Relaxed structures: Fm-3m YSe(100) on Pnma Sr3SiO(100)

9 cells of YSe(100) on 2 of Sr3SiO(100), with [02-1] along [01-1]; the film is strained by +1.2% and −4.6% in the plane and +0.5% along its normal. The learned potential PET-MAD placed the film on the substrate, for up to three pairs of terminations. DFT then relaxed up to 6 Å on each side of the interface, with the rest of the substrate held and the rest of the film rigid, and the same atoms of each slab alone.

The interface (28 O, 45 Se, 28 Si, 84 Sr and 45 Y atoms), relaxed in r2SCAN+rVV10:
230
Lattice="7.1204 10.0566 0 -7.1204 10.0566 0 0 0 51.84" pbc="T T F"
Sr 1.285 4.967 6.744
Sr -5.835 10.118 6.745
Sr 1.285 10.118 6.745
Sr 1.285 15.024 6.744
Sr -3.188 12.572 7.815
Sr 3.932 12.572 7.815
O 3.379 4.97 8.034
O -3.741 10.11 8.036
O 3.379 10.11 8.036
O 3.379 15.026 8.034
Sr -3.619 7.544 8.061
Sr 3.501 7.544 8.061
Si 0.223 7.542 8.177
Si 0.223 17.598 8.177
Si 0.118 2.514 8.291
Si 0.118 12.571 8.291
Sr -1.544 5.193 9.482
Sr -1.546 9.891 9.483
Sr 5.574 9.891 9.483
Sr -1.544 15.249 9.482
Sr 2.043 4.779 10.097
Sr -5.077 10.304 10.098
Sr 2.043 10.304 10.098
Sr 2.043 14.836 10.097
Si -3.486 7.543 11.45
Si 3.635 7.543 11.45
O -0.009 0.012 11.593
Sr -0.385 2.515 11.58
O -0.007 5.014 11.592
Sr 0.329 7.543 11.564
O -0.009 10.069 11.593
Sr -0.385 12.572 11.58
O -0.007 15.071 11.592
Sr 0.329 17.599 11.564
Si -3.546 12.572 11.753
Si 3.574 12.572 11.753
Sr -1.959 5.318 13.169
Sr -1.959 9.767 13.169
Sr 5.162 9.767 13.169
Sr -1.959 15.375 13.169
Sr 1.602 4.738 13.523
Sr -5.519 10.347 13.523
Sr 1.602 10.347 13.523
Sr 1.602 14.795 13.523
Si -0.025 7.543 15.006
Si -0.025 17.599 15.006
O -3.56 5.028 15.123
O 3.56 5.028 15.123
O -3.56 10.057 15.123
O 3.56 10.057 15.123
Sr -3.163 12.571 15.078
Sr 3.958 12.571 15.078
Si 0.025 2.514 15.24
Sr -3.958 7.543 15.167
Sr 3.163 7.543 15.167
Si 0.025 12.571 15.24
Sr -1.602 5.318 16.723
Sr -1.602 9.767 16.723
Sr 5.519 9.767 16.723
Sr -1.602 15.375 16.723
Sr 1.958 4.738 17.076
Sr -5.162 10.347 17.076
Sr 1.958 10.347 17.076
Sr 1.958 14.795 17.076
Sr -0.398 2.514 18.632
Si -3.535 7.543 18.559
Si 3.585 7.542 18.559
Sr -0.398 12.571 18.632
O 0 0 18.676
O 0 5.028 18.676
Sr 0.398 7.543 18.721
O 0 10.057 18.676
O 0 15.085 18.676
Sr 0.398 17.599 18.721
Si -3.585 12.571 18.793
Si 3.535 12.571 18.793
Sr -1.959 5.318 20.276
Sr -1.959 9.767 20.276
Sr 5.162 9.767 20.276
Sr -1.959 15.375 20.276
Sr 1.602 4.738 20.63
Sr -5.519 10.347 20.63
Sr 1.602 10.347 20.63
Sr 1.602 14.795 20.63
Si -0.025 7.543 22.113
Si -0.025 17.599 22.113
O -3.56 5.028 22.23
O 3.56 5.028 22.23
O -3.56 10.057 22.23
O 3.56 10.057 22.23
Sr -3.163 12.571 22.186
Sr 3.958 12.571 22.186
Si 0.025 2.514 22.347
Sr -3.958 7.543 22.274
Sr 3.163 7.543 22.274
Si 0.025 12.571 22.347
Sr -1.602 5.318 23.83
Sr -1.602 9.767 23.83
Sr 5.519 9.767 23.83
Sr -1.602 15.375 23.83
Sr 1.958 4.738 24.183
Sr -5.162 10.347 24.183
Sr 1.958 10.347 24.183
Sr 1.958 14.795 24.183
Si -3.575 7.557 25.54
Si 3.578 7.534 25.556
O 0.015 10.054 25.746
Sr -0.321 2.525 25.822
O 0.01 5.031 25.787
Sr 0.412 7.549 25.766
O -7.11 10.064 25.797
Sr -0.358 12.561 25.822
O 0.013 15.088 25.757
Sr 0.378 17.596 25.786
Si -3.672 12.565 25.968
Si 3.533 12.582 25.958
Sr -2.072 5.382 27.25
Sr 5.055 9.759 27.248
Sr -2.058 9.77 27.286
Sr -2.061 15.316 27.27
Sr 1.634 10.236 27.83
Sr 1.622 14.906 27.82
Sr 1.626 4.869 27.882
Sr -5.497 10.21 27.872
Si 0.014 7.576 28.948
Si -0.092 17.594 29.003
Si -0.2 12.562 29.153
O -3.385 5.115 29.284
O -3.418 9.937 29.33
O 3.758 10.033 29.283
O -3.394 15.151 29.323
Sr 3.645 12.593 29.52
Si 0.033 2.56 29.616
Sr -3.524 12.543 29.571
Sr 3.17 7.54 29.712
Sr -4.115 7.529 29.837
Sr -1.288 5.312 30.519
Sr -1.209 9.896 30.484
Sr -1.215 15.139 30.473
Sr 5.83 9.829 30.562
Y 0.354 2.828 32.429
Se 3.922 8.046 32.975
Se -2.427 3.564 33.149
Se -4.782 6.923 33.106
Se 1.485 11.347 33.147
Se -4.01 12.525 33.102
Se 0.648 5.681 33.193
Se -1.671 9.158 33.34
Se -0.111 0.23 33.356
Se -0.886 14.759 33.385
Y 1.119 8.515 33.623
Y 1.908 14.166 33.646
Y -0.405 17.529 33.632
Y 3.423 5.275 33.66
Y -4.453 9.731 33.68
Y 4.202 10.854 33.721
Y -1.233 11.974 33.65
Y -2.081 6.383 33.784
Y -2.473 3.573 36.145
Y 0.722 5.811 36.145
Y -4.831 6.907 36.126
Y 3.851 8.015 36.053
Y 1.51 11.366 36.142
Y -4.021 12.48 36.131
Y -0.078 0.177 36.226
Y -1.649 9.145 36.22
Y -0.865 14.743 36.241
Se 0.314 2.998 36.29
Se 3.48 5.216 36.416
Se 1.11 8.597 36.423
Se -4.424 9.695 36.436
Se 4.281 10.819 36.445
Se -1.255 11.941 36.432
Se 1.89 14.168 36.428
Se -0.495 17.519 36.425
Se -2.056 6.351 36.482
Se -0.075 0.198 39.231
Y 0.321 2.991 39.231
Se -2.448 3.55 39.231
Y 3.485 5.226 39.231
Se 0.716 5.785 39.231
Y -2.053 6.343 39.231
Se -4.822 6.902 39.231
Se 3.881 8.019 39.231
Y 1.112 8.578 39.231
Se -1.657 9.137 39.231
Y -4.426 9.696 39.231
Y 4.277 10.813 39.231
Se 1.507 11.372 39.231
Y -1.262 11.93 39.231
Se -4.031 12.489 39.231
Y 1.903 14.165 39.231
Se -0.866 14.724 39.231
Y -0.47 17.517 39.231
Se 0.321 2.987 42.025
Se 3.485 5.222 42.025
Se -2.053 6.339 42.025
Se 1.112 8.574 42.025
Se -4.426 9.691 42.025
Se 4.277 10.809 42.025
Se -1.261 11.926 42.025
Se 1.903 14.161 42.025
Se -0.47 17.513 42.025
Y -0.074 0.192 42.194
Y -2.447 3.544 42.194
Y 0.717 5.779 42.194
Y -4.821 6.896 42.194
Y 3.882 8.014 42.194
Y -1.656 9.131 42.194
Y 1.508 11.366 42.194
Y -4.03 12.483 42.194
Y -0.865 14.718 42.194
Y 0.321 2.991 44.757
Y 3.485 5.226 44.757
Y -2.053 6.343 44.757
Y 1.112 8.578 44.757
Y -4.426 9.696 44.757
Y 4.277 10.813 44.757
Y -1.262 11.93 44.757
Y 1.903 14.165 44.757
Y -0.47 17.517 44.757
Se -0.075 0.198 45.184
Se -2.449 3.55 45.184
Se 0.716 5.785 45.184
Se -4.822 6.902 45.184
Se 3.881 8.02 45.184
Se -1.657 9.137 45.184
Se 1.507 11.372 45.184
Se -4.031 12.489 45.184
Se -0.866 14.724 45.184

The strained slab of Fm-3m YSe(100) alone (45 Se and 45 Y atoms), relaxed in r2SCAN+rVV10:
90
Lattice="7.1204 10.0566 0 -7.1204 10.0566 0 0 0 25.6" pbc="T T F"
Se -0.081 0.228 6.716
Se -2.454 3.58 6.716
Se 0.71 5.815 6.716
Se -4.828 6.932 6.716
Se 3.875 8.05 6.716
Se -1.663 9.167 6.716
Se 1.502 11.402 6.716
Se -4.036 12.519 6.716
Se -0.872 14.754 6.716
Y 0.315 3.021 7.245
Y 3.479 5.256 7.245
Y -2.059 6.373 7.245
Y 1.106 8.608 7.245
Y -4.432 9.726 7.245
Y 4.271 10.843 7.245
Y -1.267 11.96 7.245
Y 1.897 14.195 7.245
Y -0.476 17.548 7.245
Y -0.08 0.227 9.697
Y -2.454 3.579 9.697
Y 0.711 5.814 9.697
Y -4.827 6.931 9.697
Y 3.876 8.049 9.697
Y -1.662 9.166 9.697
Y 1.502 11.401 9.697
Y -4.036 12.518 9.697
Y -0.871 14.753 9.697
Se 0.315 3.021 10.01
Se 3.48 5.255 10.01
Se -2.058 6.373 10.01
Se 1.107 8.608 10.01
Se -4.432 9.725 10.01
Se 4.271 10.842 10.01
Se -1.267 11.96 10.01
Se 1.898 14.195 10.01
Se -0.476 17.547 10.01
Se -0.08 0.228 12.807
Y 0.315 3.022 12.807
Se -2.454 3.58 12.807
Y 3.48 5.256 12.807
Se 0.711 5.815 12.807
Y -2.058 6.374 12.807
Se -4.827 6.932 12.807
Se 3.875 8.05 12.807
Y 1.106 8.608 12.807
Se -1.663 9.167 12.807
Y -4.432 9.726 12.807
Y 4.271 10.843 12.807
Se 1.502 11.402 12.807
Y -1.267 11.961 12.807
Se -4.036 12.519 12.807
Y 1.898 14.195 12.807
Se -0.872 14.754 12.807
Y -0.476 17.548 12.807
Se 0.315 3.017 15.602
Se 3.48 5.252 15.602
Se -2.058 6.369 15.602
Se 1.107 8.604 15.602
Se -4.432 9.722 15.602
Se 4.271 10.839 15.602
Se -1.267 11.957 15.602
Se 1.898 14.191 15.602
Se -0.476 17.544 15.602
Y -0.08 0.222 15.77
Y -2.453 3.574 15.77
Y 0.712 5.809 15.77
Y -4.826 6.927 15.77
Y 3.876 8.044 15.77
Y -1.662 9.161 15.77
Y 1.503 11.396 15.77
Y -4.035 12.514 15.77
Y -0.871 14.748 15.77
Y 0.315 3.022 18.333
Y 3.48 5.256 18.333
Y -2.058 6.374 18.333
Y 1.106 8.608 18.333
Y -4.432 9.726 18.333
Y 4.271 10.843 18.333
Y -1.267 11.961 18.333
Y 1.897 14.196 18.333
Y -0.476 17.548 18.333
Se -0.081 0.228 18.761
Se -2.454 3.58 18.761
Se 0.711 5.815 18.761
Se -4.828 6.933 18.761
Se 3.875 8.05 18.761
Se -1.663 9.167 18.761
Se 1.502 11.402 18.761
Se -4.036 12.52 18.761
Se -0.872 14.754 18.761
